Relaxed point defects in KInGe4Se6S4 (C2)

Each is one defect in a periodic cell, named by the atoms that it adds and removes. Nearby atoms may have rearranged, and its site needn't be the most stable one. Unless it was free, the lattice is the bulk crystal's, which may come from another functional.

S in place of one K atom (Ge12In3K2S13Se18, charge -1), relaxed in r2SCAN+rVV10:
48
Lattice="-6.0064 7.8908 0.0101 -6.0064 -7.8908 0.0101 5.9775 0 17.2085" pbc="T T T"
S -5.918 5.188 0.077
Ge -10.359 1.281 0.41
Se -8.498 2.881 0.375
S -2.282 -0.113 1.28
Ge -0.441 -1.296 1.702
Se -4.998 -2.586 2.137
Se -10.629 0.035 2.433
In -2.889 -3.934 2.87
Se -7.088 0.256 3.212
Se -0.757 -2.623 3.595
Ge -5.397 -1.224 3.97
S -3.587 -0.034 4.591
Se -3.515 -5.243 5.039
Ge -7.659 1.266 5.268
S -6.069 -2.618 5.595
K 0.006 0.137 5.673
S -5.999 2.615 5.924
Ge -4.279 1.256 6.274
Se -2.394 2.601 6.516
S -8.368 -0.082 6.914
Ge -6.558 -1.329 7.348
Se -5.126 5.291 7.975
Se -4.719 -0.096 8.179
In -3.019 3.95 8.643
Se -1.251 -0.004 9.051
Se -0.848 5.234 9.224
Ge 0.511 -1.337 9.882
S 2.319 -0.121 10.401
Se -3.638 2.62 10.778
Ge -1.758 1.26 11.004
S -0.083 -2.689 11.547
S -0.042 2.593 11.459
K -6.024 0.066 11.597
Ge 1.625 1.221 12.055
Se -2.499 -5.321 12.284
S -2.488 -0.101 12.608
Ge -0.691 -1.322 13.222
Se -5.173 -2.665 13.714
Se 1.039 0.069 14.022
In -3.104 -4.041 14.484
Se 4.579 -0.173 14.831
Se -1.035 -2.623 15.102
Ge -5.521 -1.333 15.587
S -3.716 -0.07 15.979
Se 2.227 2.444 16.565
Ge 4.181 1.196 16.743
S -0.122 -5.306 17.163
S -0.794 1.705 17.199

S in place of one K atom (Ge12In3K2S13Se18, charge -3), loosely relaxed in r2SCAN+rVV10:
48
Lattice="-6.0064 7.8908 0.0101 -6.0064 -7.8908 0.0101 5.9775 0 17.2085" pbc="T T T"
S -6.117 5.152 0.058
Ge -10.165 1.129 0.456
Se -8.309 2.504 0.793
S -2.288 0.054 1.23
Ge -0.569 -1.303 1.681
Se -5.143 -2.525 2.083
Se -10.675 -0.108 2.441
In -3.127 -3.98 2.786
Se -7.116 0.279 3.151
Se -1.045 -2.559 3.584
Ge -5.473 -1.217 3.945
S -3.628 -0.076 4.575
Se -3.567 -5.201 5.099
Ge -7.698 1.31 5.19
S -6.084 -2.643 5.571
S -6.006 2.629 5.845
K 0.14 0.065 5.906
Ge -4.299 1.255 6.226
Se -2.395 2.575 6.458
S -8.372 -0.083 6.819
Ge -6.581 -1.347 7.315
Se -4.774 -0.066 8.143
Se -5.171 5.188 8.079
In -3.005 3.91 8.627
Se -1.289 -0.177 9.116
Se -0.805 5.175 9.168
Ge 0.677 -1.262 9.931
S 2.416 0.079 10.045
Se -3.633 2.509 10.687
Ge -1.675 1.25 11.019
S 0.027 2.58 11.295
K -6.115 0.115 11.605
S 0.316 -2.422 11.804
Se -2.439 -5.203 11.933
Ge 1.729 1.077 12.098
S -2.399 -0.08 12.655
Ge -0.479 -1.041 13.465
Se 0.759 5.139 13.707
In -2.95 -4 14.125
Se 4.569 -0.151 14.795
Se 0.664 0.561 14.841
Se -1.036 -2.643 15.071
Ge -5.524 -1.378 15.581
S -3.599 -0.29 16.053
Se 2.546 2.763 16.459
S -0.525 0.409 16.658
Ge 4.299 1.289 16.667
S 0.149 -5.405 17.077

S in place of one K atom (Ge12In3K2S13Se18, charge +2, atomic moments summing to 0.6 μB), loosely relaxed in r2SCAN+rVV10:
48
Lattice="-6.0064 7.8908 0.0101 -6.0064 -7.8908 0.0101 5.9775 0 17.2085" pbc="T T T"
S -5.912 5.073 0.028
Ge -10.47 1.104 0.446
S -2.417 -0.216 0.944
Se -8.533 2.538 0.958
Ge -0.626 -1.396 1.571
S -6.942 1.135 1.607
Se -5.117 -2.526 1.97
Se -11.007 0.078 2.481
In -3.175 -3.758 3.148
Se -7.689 -0.085 3.33
Se -0.911 -2.65 3.521
Ge -5.481 -1.207 3.835
S -3.854 0.241 4.168
Se -3.779 -5.227 5.176
S -6.17 -2.577 5.419
Ge -7.843 1.411 5.388
S -6.106 2.714 5.689
K -0.167 0.013 5.965
Ge -4.365 1.351 6.065
Se -2.472 2.649 6.35
S -8.408 -0.116 6.883
Ge -6.538 -1.332 7.258
Se -4.653 -0.078 7.914
Se -5.182 5.181 8.1
In -2.979 3.91 8.592
Se -6.75 -2.727 9.08
Se -1.306 -0.108 9.246
Ge 0.569 -1.357 9.963
S 2.44 -0.163 10.297
Se -3.466 2.68 10.815
Ge -1.578 1.356 11.089
K -5.645 -0.003 11.434
S 0.205 2.659 11.391
S 0.129 -2.58 11.784
Ge 1.9 1.306 11.876
Se -2.175 -5.29 12
S -2.205 0.207 12.903
Ge -0.492 -1.135 13.364
Se -5.006 -2.765 13.633
Se 1.556 0.061 13.943
In -2.739 -3.908 14.116
Se 4.906 -0.212 14.608
Se -0.932 -2.442 15.23
Ge -5.354 -1.497 15.541
Se 2.329 2.278 15.966
S -3.586 -0.233 16.156
Ge 4.297 1.061 16.483
S -0.074 -5.366 17.003

S in place of one K atom (Ge12In3K2S13Se18, charge -2, atomic moments summing to 0.6 μB), loosely relaxed in r2SCAN+rVV10:
48
Lattice="-6.0064 7.8908 0.0101 -6.0064 -7.8908 0.0101 5.9775 0 17.2085" pbc="T T T"
Ge -10.268 1.165 0.502
Se -8.415 2.542 0.808
S -2.348 0.012 1.172
Ge -0.602 -1.302 1.642
Se -5.15 -2.564 2.102
Se -10.738 -0.106 2.459
In -3.126 -3.965 2.846
Se -7.147 0.231 3.165
Se -1.02 -2.589 3.535
Ge -5.485 -1.242 3.964
S -3.633 -0.11 4.566
Se -3.573 -5.225 5.099
Ge -7.688 1.305 5.193
S -6.108 -2.667 5.581
S -5.979 2.616 5.805
K 0.16 0.042 5.984
Ge -4.291 1.227 6.219
Se -2.378 2.528 6.488
S -8.364 -0.067 6.834
Ge -6.589 -1.358 7.318
Se -4.773 -0.084 8.139
Se -5.165 5.144 8.122
In -2.996 3.854 8.652
Se -1.313 -0.264 9.218
Se -0.83 5.182 9.184
Ge 0.707 -1.292 9.954
S 2.412 0.104 10.036
Se -3.622 2.45 10.726
Ge -1.645 1.237 11.056
S 0.029 2.632 11.262
K -6.299 0.099 11.442
S 0.436 -2.463 11.845
Se -2.443 -5.144 11.956
Ge 1.712 1.18 12.028
S -2.258 0.01 12.819
Ge -0.438 -1.154 13.467
Se -5.218 -2.683 13.681
In -2.966 -3.968 14.17
Se 4.638 -0.037 14.741
Se 0.978 0.302 14.785
Se -1.02 -2.652 15.138
Ge -5.556 -1.352 15.553
S -3.697 -0.211 16.057
S -0.442 0.695 16.32
Se 2.505 2.753 16.452
Ge 4.285 1.309 16.674
S 0.068 -5.342 17.164
S -0.165 5.167 17.209

S in place of one Ge atom (Ge11In3K3S13Se18, charge +2), loosely relaxed in r2SCAN+rVV10:
48
Lattice="-6.0064 7.8908 0.0101 -6.0064 -7.8908 0.0101 5.9775 0 17.2085" pbc="T T T"
S -5.839 5.219 0.29
Se -8.408 2.886 0.577
Ge -9.945 1.137 0.737
S -5.922 -5.75 0.914
S -2.249 -0.538 1.246
S -0.412 -1.313 1.739
Se -5.233 -2.406 1.909
Se -9.487 -0.363 2.641
In -3.112 -3.735 2.721
Se -7.363 0.537 3.085
Se -0.795 -2.605 3.499
Ge -5.716 -1.201 3.817
S -4.144 0.346 4.16
Se -3.796 -4.971 4.914
Ge -7.952 1.578 5.31
S -6.43 -2.556 5.377
S -6.268 2.878 5.865
K 0.038 0.393 6.062
Ge -4.539 1.45 6.087
Se -2.599 2.664 6.394
S -8.613 0.012 6.731
Ge -6.792 -1.273 7.192
Se -4.878 -0.067 7.853
Se -5.124 5.355 7.883
In -3.126 3.895 8.66
Se -0.925 5.239 9.035
Se -1.421 -0.026 9.138
Ge 0.452 -1.314 9.798
S 2.24 -0.006 10.173
Se -3.627 2.61 10.859
Ge -1.739 1.256 11.11
K -6.156 0.083 11.22
S -0.079 -2.764 11.401
S -0.022 2.602 11.582
Ge 1.693 1.226 11.955
Se -2.394 -5.384 12.3
S -2.289 -0.092 12.823
Ge -0.514 -1.441 13.135
Se 1.422 -0.233 13.8
Se 0.863 4.952 14.055
In -2.872 -4.143 14.525
Se 4.956 0.01 14.96
Se -0.785 -2.726 15.069
Ge -5.285 -1.356 15.727
S -3.509 -0.056 16.119
K -0.2 0.411 16.634
Se 2.634 2.478 16.795
Ge 4.459 1.082 16.984

S in place of one Ge atom (Ge11In3K3S13Se18, charge +1, atomic moments summing to 0.6 μB), loosely relaxed in r2SCAN+rVV10:
48
Lattice="-6.0064 7.8908 0.0101 -6.0064 -7.8908 0.0101 5.9775 0 17.2085" pbc="T T T"
S -6.068 5.26 0.139
Se -8.553 2.733 0.677
S -6.141 -5.694 0.778
Ge -10.194 1.063 0.831
S -2.574 -0.538 0.936
S -0.683 -1.228 1.535
Se -5.294 -2.498 2.068
Se -10.038 -0.377 2.692
In -3.174 -3.82 2.78
Se -7.269 0.368 3.19
Se -0.959 -2.437 3.351
Ge -5.597 -1.18 3.956
S -3.751 0.012 4.389
Se -3.531 -4.881 5.118
Ge -7.725 1.546 5.253
S -6.293 -2.553 5.551
S -5.929 2.779 5.658
K 0.334 0.308 5.836
Ge -4.298 1.319 6.12
Se -2.385 2.586 6.454
S -8.393 0.167 6.874
Ge -6.651 -1.216 7.302
Se -5.126 5.287 7.914
Se -4.752 -0.013 8.022
In -3.034 3.916 8.606
Se -1.282 0.024 9.069
Se -0.929 5.341 9.167
Ge 0.512 -1.324 9.806
S 2.333 -0.097 10.274
Se -3.556 2.649 10.825
Ge -1.691 1.269 11.046
S -0.081 -2.75 11.416
K -5.953 0.1 11.359
S 0.03 2.594 11.555
Ge 1.709 1.197 11.98
Se -2.405 -5.371 12.289
S -2.329 -0.086 12.722
Ge -0.552 -1.409 13.125
Se 1.337 -0.188 13.872
Se 0.807 5.111 13.88
In -2.999 -4.057 14.446
Se 4.902 0.142 14.814
Se -0.885 -2.697 15.041
Ge -5.417 -1.287 15.64
S -3.643 -0.049 16.168
Se 2.419 2.555 16.653
K -0.301 0.252 16.837
Ge 4.248 1.148 16.844

S in place of one In atom (Ge12In2K3S13Se18, charge +1), relaxed in r2SCAN+rVV10:
48
Lattice="-6.0064 7.8908 0.0101 -6.0064 -7.8908 0.0101 5.9775 0 17.2085" pbc="T T T"
S -6.141 -5.26 0.131
Ge -10.453 1.291 0.614
Se -8.581 2.73 0.78
S -2.44 -0.112 1.181
Ge -0.621 -1.325 1.635
Se -5.017 -2.805 2.297
Se -10.859 -0.02 2.559
S -2.98 -3.953 2.87
Se -7.185 -0.144 3.217
Se -0.951 -2.693 3.513
Ge -5.382 -1.383 4.153
S -3.574 -0.152 4.583
Se -3.462 -5.237 4.887
Ge -7.578 1.239 5.117
S -5.893 2.597 5.562
S -6.02 -2.712 5.805
K 0.11 0.2 6.012
Ge -4.238 1.247 6.208
Se -2.385 2.629 6.437
S -8.346 0.024 6.825
Ge -6.581 -1.262 7.417
Se -5.154 5.261 7.936
Se -4.77 0.048 8.172
In -3.031 3.931 8.613
Se -1.346 -0.048 9.1
Se -0.969 5.362 9.297
Ge 0.503 -1.327 9.824
S 2.297 -0.037 10.224
Se -3.597 2.637 10.791
Ge -1.716 1.288 11.031
S -0.03 -2.712 11.485
K -6.012 0.199 11.509
S -0.019 2.654 11.475
Ge 1.677 1.286 11.918
Se -2.447 -5.251 12.162
S -2.342 -0.022 12.734
Ge -0.548 -1.309 13.134
Se -5.094 -2.541 13.683
Se 1.313 -0.041 13.854
In -3.009 -3.947 14.338
Se 4.731 0.034 14.791
Se -0.9 -2.602 15.035
Ge -5.474 -1.272 15.578
S -3.705 0.012 16.165
Se 2.338 2.64 16.495
Ge 4.187 1.261 16.739
K -0.174 0.255 16.94
S -0.029 5.211 17.214

Se in place of one K atom (Ge12In3K2S12Se19, charge +1), loosely relaxed in r2SCAN+rVV10:
48
Lattice="-6.0064 7.8908 0.0101 -6.0064 -7.8908 0.0101 5.9775 0 17.2085" pbc="T T T"
S -6.002 5.143 0.113
Ge -10.354 1.091 0.453
Se -8.427 2.577 0.832
S -2.291 0.003 1.222
Se -6.61 1.227 1.503
Ge -0.557 -1.303 1.684
Se -5.046 -2.533 1.981
Se -10.794 0.046 2.517
In -3.041 -3.769 3.035
Se -7.523 -0.095 3.277
Se -0.871 -2.569 3.622
Ge -5.385 -1.257 3.878
S -3.765 0.189 4.259
Se -3.686 -5.217 5.078
Ge -7.779 1.39 5.321
S -6.098 -2.612 5.463
S -6.059 2.699 5.668
K -0.056 0.148 5.942
Ge -4.334 1.336 6.11
Se -2.461 2.671 6.342
S -8.416 -0.141 6.783
Ge -6.547 -1.328 7.262
Se -5.129 5.281 7.942
Se -4.717 -0.035 7.983
In -3.016 3.94 8.577
Se -6.784 -2.711 9.088
Se -1.343 -0.084 9.08
Ge 0.509 -1.341 9.856
S 2.323 -0.096 10.258
Se -3.613 2.62 10.702
Ge -1.72 1.291 10.986
S 0.016 2.634 11.33
S -0.018 -2.661 11.563
K -5.896 0.051 11.622
Ge 1.688 1.262 11.926
Se -2.412 -5.297 12.128
S -2.387 0.012 12.682
Ge -0.579 -1.234 13.197
Se 0.792 5.119 13.716
Se 1.185 0.147 13.939
In -2.963 -3.971 14.287
Se 4.723 -0.117 14.81
Se -0.999 -2.504 15.084
Ge -5.487 -1.437 15.592
S -3.609 -0.284 16.126
Se 2.486 2.642 16.495
Ge 4.315 1.262 16.689
S 0.111 -5.306 17.088

Se in place of one K atom (Ge12In3K2S12Se19, charge -1), loosely relaxed in r2SCAN+rVV10:
48
Lattice="-6.0064 7.8908 0.0101 -6.0064 -7.8908 0.0101 5.9775 0 17.2085" pbc="T T T"
S -5.924 5.216 0.064
Ge -10.338 1.284 0.41
Se -8.496 2.87 0.39
S -2.274 -0.095 1.3
Ge -0.431 -1.279 1.698
Se -4.988 -2.587 2.135
Se -10.602 0.025 2.425
In -2.871 -3.923 2.845
Se -7.09 0.219 3.213
Se -6.745 5.262 3.589
Ge -5.386 -1.238 3.975
S -3.579 -0.044 4.597
Se -3.509 -5.245 5.005
Ge -7.657 1.264 5.25
S -6.058 -2.624 5.608
K 0.005 0.134 5.656
S -5.993 2.612 5.895
Ge -4.279 1.252 6.271
Se -2.397 2.6 6.516
S -8.368 -0.077 6.9
Ge -6.562 -1.328 7.35
Se -5.141 5.278 7.977
Se -4.732 -0.085 8.182
In -3.024 3.949 8.643
Se -1.263 -0.008 9.047
Se -0.86 5.243 9.23
Ge 0.498 -1.345 9.879
S 2.314 -0.134 10.382
Se -3.634 2.619 10.782
Ge -1.759 1.252 11.005
S -0.097 -2.702 11.539
S -0.043 2.581 11.468
K -6.017 0.07 11.606
Ge 1.621 1.197 12.044
Se -2.515 -5.336 12.301
S -2.49 -0.104 12.615
Ge -0.701 -1.34 13.22
Se -5.205 -2.656 13.709
Se 1.06 0.025 14.006
In -3.148 -4.044 14.484
Se 4.559 -0.151 14.826
Se -1.053 -2.648 15.094
Ge -5.539 -1.308 15.577
S -3.724 -0.05 15.953
Se 2.209 2.471 16.623
Ge 4.193 1.21 16.758
Se -0.521 1.788 17.09
S -0.102 -5.3 17.18

Se in place of one K atom (Ge12In3K2S12Se19, charge -3), loosely relaxed in r2SCAN+rVV10:
48
Lattice="-6.0064 7.8908 0.0101 -6.0064 -7.8908 0.0101 5.9775 0 17.2085" pbc="T T T"
S -6.119 5.133 0.07
Ge -10.177 1.124 0.468
Se -8.324 2.515 0.784
S -2.291 0.038 1.231
Ge -0.574 -1.319 1.691
Se -5.153 -2.508 2.075
Se -10.676 -0.125 2.448
In -3.156 -3.99 2.806
Se -7.136 0.308 3.156
Se -1.057 -2.564 3.597
Ge -5.49 -1.196 3.929
S -3.644 -0.055 4.557
Se -3.582 -5.188 5.14
Ge -7.71 1.324 5.208
S -6.097 -2.629 5.552
K 0.137 0.049 5.884
S -6.013 2.64 5.866
Ge -4.306 1.262 6.221
Se -2.397 2.573 6.458
S -8.375 -0.085 6.825
Ge -6.581 -1.344 7.306
Se -4.766 -0.073 8.134
Se -5.181 5.17 8.089
In -3.002 3.906 8.626
Se -1.291 -0.18 9.122
Se -0.8 5.17 9.155
Ge 0.69 -1.251 9.917
S 2.432 0.086 9.989
Se -3.618 2.51 10.697
Ge -1.658 1.254 11.02
S 0.049 2.578 11.296
K -6.119 0.099 11.599
S 0.345 -2.399 11.806
Se -2.417 -5.202 11.946
Ge 1.761 1.067 12.058
S -2.387 -0.072 12.664
Ge -0.493 -1.061 13.463
Se 0.767 5.131 13.716
In -2.958 -4.018 14.149
Se 0.744 0.53 14.722
Se 4.572 -0.166 14.796
Se -1.036 -2.644 15.079
Ge -5.53 -1.392 15.596
S -3.608 -0.299 16.064
Se 2.53 2.734 16.464
Se -0.518 0.542 16.715
Ge 4.294 1.271 16.667
S 0.133 -5.417 17.091

Se in place of one K atom (Ge12In3K2S12Se19, charge +2, atomic moments summing to 0.6 μB), loosely relaxed in r2SCAN+rVV10:
48
Lattice="-6.0064 7.8908 0.0101 -6.0064 -7.8908 0.0101 5.9775 0 17.2085" pbc="T T T"
S -5.91 5.101 0.051
Ge -10.492 1.146 0.442
Se -8.6 2.657 0.863
S -2.44 -0.205 0.965
Se -6.855 1.232 1.508
Ge -0.628 -1.357 1.584
Se -5.152 -2.525 1.993
Se -11.006 0.123 2.489
In -3.174 -3.741 3.119
Se -7.666 -0.085 3.346
Se -0.924 -2.61 3.531
Ge -5.506 -1.237 3.881
S -3.88 0.22 4.2
Se -3.785 -5.213 5.147
Ge -7.861 1.416 5.384
S -6.172 -2.596 5.481
S -6.122 2.717 5.674
K -0.168 0.027 5.974
Ge -4.379 1.364 6.077
Se -2.488 2.669 6.352
S -8.431 -0.098 6.89
Ge -6.567 -1.318 7.289
Se -4.687 -0.052 7.932
Se -5.222 5.182 8.112
In -3.007 3.925 8.594
Se -0.795 5.199 9.112
Se -1.327 -0.094 9.262
Ge 0.546 -1.35 9.974
S 2.414 -0.149 10.299
Se -3.485 2.698 10.822
Ge -1.596 1.377 11.102
K -5.659 0.033 11.45
S 0.191 2.671 11.41
S 0.102 -2.568 11.799
Ge 1.888 1.319 11.884
Se -2.187 -5.278 12.019
S -2.212 0.244 12.932
Ge -0.517 -1.123 13.381
Se -5.023 -2.733 13.649
Se 1.528 0.073 13.943
In -2.761 -3.894 14.129
Se 4.862 -0.208 14.614
Se -0.955 -2.431 15.246
Ge -5.379 -1.465 15.555
Se 2.314 2.281 15.976
S -3.614 -0.191 16.152
Ge 4.276 1.064 16.498
S -0.113 -5.34 17.008

Se in place of one K atom (Ge12In3K2S12Se19, charge -2, atomic moments summing to 0.6 μB), loosely relaxed in r2SCAN+rVV10:
48
Lattice="-6.0064 7.8908 0.0101 -6.0064 -7.8908 0.0101 5.9775 0 17.2085" pbc="T T T"
S -6.138 5.154 0.02
Ge -10.271 1.144 0.487
Se -8.417 2.54 0.736
S -2.354 -0.001 1.182
Ge -0.609 -1.315 1.655
Se -5.13 -2.564 2.075
Se -10.758 -0.089 2.464
In -3.097 -3.973 2.807
Se -7.152 0.205 3.158
Se -1.008 -2.606 3.553
Ge -5.459 -1.242 3.94
S -3.624 -0.077 4.533
Se -3.568 -5.251 5.047
Ge -7.683 1.284 5.183
S -6.066 -2.669 5.558
S -5.995 2.616 5.798
K 0.142 0.059 5.988
Ge -4.285 1.247 6.198
Se -2.389 2.571 6.452
S -8.357 -0.104 6.805
Ge -6.564 -1.366 7.298
Se -4.756 -0.077 8.111
Se -5.184 5.173 8.126
In -3.001 3.894 8.627
Se -1.313 -0.207 9.198
Se -0.81 5.175 9.159
Ge 0.697 -1.243 9.949
S 2.411 0.138 10.016
Se -3.629 2.506 10.706
Ge -1.658 1.283 11.047
S 0.04 2.625 11.309
K -6.197 0.116 11.484
Se -2.422 -5.149 11.94
S 0.414 -2.367 11.872
Ge 1.751 1.138 12.051
S -2.354 0.008 12.753
Ge -0.512 -1.067 13.478
Se 0.771 5.168 13.664
In -2.954 -3.974 14.143
Se 4.609 -0.091 14.75
Se 0.819 0.464 14.802
Se -1.018 -2.636 15.111
Ge 0.442 6.5 15.536
S -3.695 -0.279 16.087
Se 2.533 2.781 16.453
Ge 4.267 1.281 16.668
Se -0.314 0.382 16.808
S 0.065 -5.376 17.122

Se in place of one Ge atom (Ge11In3K3S12Se19, charge +2), loosely relaxed in r2SCAN+rVV10:
48
Lattice="-6.0064 7.8908 0.0101 -6.0064 -7.8908 0.0101 5.9775 0 17.2085" pbc="T T T"
S -5.794 5.157 0.198
Se -8.394 2.887 0.585
Ge -9.929 1.139 0.704
S -5.923 -5.787 0.927
S -2.349 -0.515 1.212
Se -0.377 -1.309 1.797
Se -5.217 -2.418 1.952
Se -9.419 -0.401 2.582
In -3.119 -3.781 2.756
Se -7.324 0.546 3.096
Se -6.794 5.114 3.596
Ge -5.679 -1.188 3.849
S -4.137 0.391 4.184
Se -3.885 -5.085 4.881
Ge -7.999 1.541 5.322
S -6.35 -2.545 5.426
S -6.358 2.891 5.907
K -0.059 0.379 6.074
Ge -4.587 1.491 6.101
Se -2.653 2.723 6.366
S -8.647 -0.048 6.716
Ge -6.779 -1.247 7.216
Se -4.916 0.022 7.909
Se -5.124 5.355 7.889
In -3.114 3.913 8.666
Se -0.907 5.246 9.045
Se -1.452 -0.049 9.141
Ge 0.444 -1.307 9.797
S 2.23 0.004 10.157
Se -3.627 2.602 10.846
Ge -1.734 1.258 11.1
S -0.059 -2.753 11.411
K -6.125 0.027 11.359
S -0.024 2.616 11.554
Ge 1.692 1.243 11.936
Se -2.389 -5.368 12.255
S -2.27 -0.073 12.83
Ge -0.488 -1.418 13.135
Se 1.439 -0.199 13.796
Se 0.922 5.019 13.956
In -2.847 -4.125 14.483
Se 4.95 0.005 14.954
Se -0.765 -2.714 15.058
Ge -5.273 -1.359 15.688
S -3.507 -0.034 16.075
K -0.178 0.423 16.642
Se 2.649 2.52 16.759
Ge 4.436 1.076 16.978

Se in place of one Ge atom (Ge11In3K3S12Se19, charge +1, atomic moments summing to 0.7 μB), relaxed in r2SCAN+rVV10:
48
Lattice="-6.0064 7.8908 0.0101 -6.0064 -7.8908 0.0101 5.9775 0 17.2085" pbc="T T T"
S -5.888 5.219 0.123
Se -8.5 2.749 0.691
S -6.109 -5.726 0.793
Ge -10.145 1.093 0.767
S -2.654 -0.499 0.966
Se -0.436 -1.224 1.721
Se -5.237 -2.49 2.074
Se -9.967 -0.461 2.604
In -3.104 -3.796 2.811
Se -7.312 0.375 3.163
Se -6.771 5.185 3.517
Ge -5.631 -1.181 3.947
S -3.865 0.133 4.367
Se -3.712 -5.013 5.023
Ge -7.866 1.493 5.257
S -6.286 -2.557 5.548
K 0.102 0.211 5.823
S -6.144 2.789 5.779
Ge -4.429 1.378 6.14
Se -2.503 2.636 6.429
S -8.53 0.038 6.801
Ge -6.718 -1.227 7.293
Se -5.122 5.317 7.905
Se -4.87 0.039 8.035
In -3.064 3.92 8.633
Se -1.332 0.006 9.082
Se -0.933 5.312 9.154
Ge 0.508 -1.294 9.793
S 2.31 -0.026 10.216
Se -3.587 2.629 10.83
Ge -1.699 1.28 11.049
S -0.027 -2.712 11.424
K -5.997 0.054 11.448
S 0.011 2.631 11.522
Ge 1.719 1.263 11.94
Se -2.384 -5.313 12.22
S -2.285 -0.067 12.745
Ge -0.498 -1.376 13.138
Se -5.099 -2.735 13.845
Se 1.386 -0.123 13.836
In -2.909 -4.039 14.423
Se 4.916 0.104 14.843
Se -0.8 -2.677 15.047
Ge -5.359 -1.29 15.628
S -3.586 -0.019 16.121
Se 2.497 2.605 16.628
K -0.144 0.278 16.848
Ge 4.235 1.085 16.889

Se in place of one In atom (Ge12In2K3S12Se19, charge +1), loosely relaxed in r2SCAN+rVV10:
48
Lattice="-6.0064 7.8908 0.0101 -6.0064 -7.8908 0.0101 5.9775 0 17.2085" pbc="T T T"
S -6.057 -5.262 0.043
Ge -10.387 1.27 0.531
Se -8.503 2.694 0.706
S -2.364 -0.054 1.217
Ge -0.563 -1.304 1.628
Se -5.132 -2.707 2.243
Se -10.765 -0.021 2.494
Se -2.997 -3.94 2.871
Se -7.273 -0.067 3.279
Se -0.876 -2.658 3.524
Ge -5.46 -1.334 4.136
S -3.654 -0.089 4.539
Se -3.523 -5.22 5.021
Ge -7.641 1.254 5.227
S -5.962 2.615 5.685
S -6.048 -2.701 5.774
K 0.007 0.164 5.892
Ge -4.274 1.26 6.224
Se -2.414 2.632 6.433
S -8.367 -0.015 6.908
Ge -6.578 -1.293 7.432
Se -5.128 5.286 7.932
Se -4.742 -0.006 8.164
In -3.024 3.937 8.619
Se -1.31 -0.02 9.072
Se -0.918 5.301 9.301
Ge 0.517 -1.315 9.823
S 2.318 -0.051 10.265
Se -3.605 2.629 10.781
Ge -1.719 1.285 11.015
S -0.03 -2.699 11.48
K -6.021 0.154 11.488
S -0.02 2.645 11.48
Ge 1.681 1.285 11.937
Se -2.437 -5.261 12.175
S -2.359 -0.04 12.697
Ge -0.559 -1.306 13.135
Se -5.135 -2.595 13.674
Se 1.276 -0.018 13.879
In -3.017 -3.948 14.334
Se 4.707 -0.002 14.792
Se -0.922 -2.591 15.036
Ge -5.48 -1.295 15.554
S -3.681 -0.032 16.086
Se 2.374 2.646 16.511
Ge 4.231 1.276 16.725
K -0.039 0.175 17.065
S -0.025 5.208 17.212

K in place of one S atom (Ge12In3K4S11Se18, charge +1), relaxed in r2SCAN+rVV10:
48
Lattice="-6.0064 7.8908 0.0101 -6.0064 -7.8908 0.0101 5.9775 0 17.2085" pbc="T T T"
Ge -10.857 0.991 0.44
Se -9.242 2.692 0.503
S -2.425 -0.312 0.998
Ge -0.729 -1.585 1.668
Se -5.374 -2.465 1.994
K -4.946 2.493 2.294
Se -5.008 7.698 2.493
In -3.475 -3.998 2.814
Se -7.487 0.262 3.178
Se -1.172 -2.946 3.487
Ge -5.754 -1.198 3.883
S -3.898 -0.006 4.383
Se -3.83 -5.232 5.086
Ge -7.912 1.346 5.248
S -6.367 -2.623 5.482
S -6.136 2.619 5.794
K 0.026 -0.023 5.932
Ge -4.457 1.198 6.191
Se -2.53 2.462 6.496
S -8.514 -0.015 6.921
Ge -6.746 -1.359 7.276
Se -4.824 -0.205 8.043
Se -5.316 5.082 8.138
In -3.121 3.82 8.633
Se -0.972 5.165 9.128
Se -1.38 -0.188 9.224
Ge 0.496 -1.42 9.981
S 2.344 -0.205 10.359
Se -3.589 2.556 10.88
Ge -1.679 1.229 11.094
K -5.971 -0.11 11.398
S 0.077 2.565 11.379
S 0.023 -2.657 11.786
Ge 1.762 1.217 11.988
Se -2.306 -5.376 12.144
S -2.321 0.048 12.883
Ge -0.514 -1.177 13.383
Se 0.979 4.921 13.724
Se 1.309 0.162 14.058
In -2.76 -4.084 14.356
K -3.588 4.184 14.383
Se 4.867 -0.209 14.723
Se -0.854 -2.535 15.226
Ge 0.578 6.269 15.56
S -3.746 -0.339 16.232
Se 3.099 2.701 16.705
Ge 4.695 1.001 16.782
S -0.153 4.918 17.214

K in place of one S atom (Ge12In3K4S11Se18, charge -1), loosely relaxed in r2SCAN+rVV10:
48
Lattice="-6.0064 7.8908 0.0101 -6.0064 -7.8908 0.0101 5.9775 0 17.2085" pbc="T T T"
S -6.054 -5.21 0.121
Ge -10.23 1.369 0.309
K -5.664 0.166 0.484
Se -8.359 2.747 0.796
Ge -6.677 6.264 1.268
S -2.351 0.113 1.44
Se -10.569 -0.298 1.939
Se -5.146 -2.769 2.432
In -2.824 -3.865 3.033
Se -7.381 -0.212 3.48
Se -0.845 -2.38 3.607
K -0.658 1.187 3.965
Ge -5.509 -1.414 4.279
S -3.729 -0.127 4.756
Se -3.641 -5.354 5.022
Ge -7.792 1.183 5.361
S -6.084 2.566 5.751
S -5.968 -2.709 6.032
Ge -4.404 1.25 6.385
Se -2.502 2.581 6.605
S -8.42 -0.103 7.072
Ge -6.601 -1.276 7.629
Se -5.162 5.227 7.972
Se -4.852 0.109 8.404
In -3.036 4.001 8.719
Se -1.152 0.151 9.01
Se -0.933 5.28 9.48
Ge 0.524 -1.311 9.81
S 2.382 -0.182 10.353
Ge -1.573 1.285 11.026
Se -3.411 2.731 10.994
S -0.085 -2.708 11.453
S 0.135 2.564 11.675
Ge 1.829 1.144 12.045
Se -2.29 -5.4 12.222
K -5.487 0.595 12.59
S -2.235 -0.063 12.678
Ge -0.484 -1.371 13.192
Se -5.037 -2.519 13.673
Se 1.395 -0.17 13.981
In -3.019 -3.977 14.278
K -1.964 3.831 14.587
Se -0.882 -2.678 15.055
Se 4.798 -0.343 15.169
S -3.621 0.609 15.532
Ge -4.977 -1.389 15.92
Se 2.399 2.608 16.433
Ge 4.268 1.23 16.849
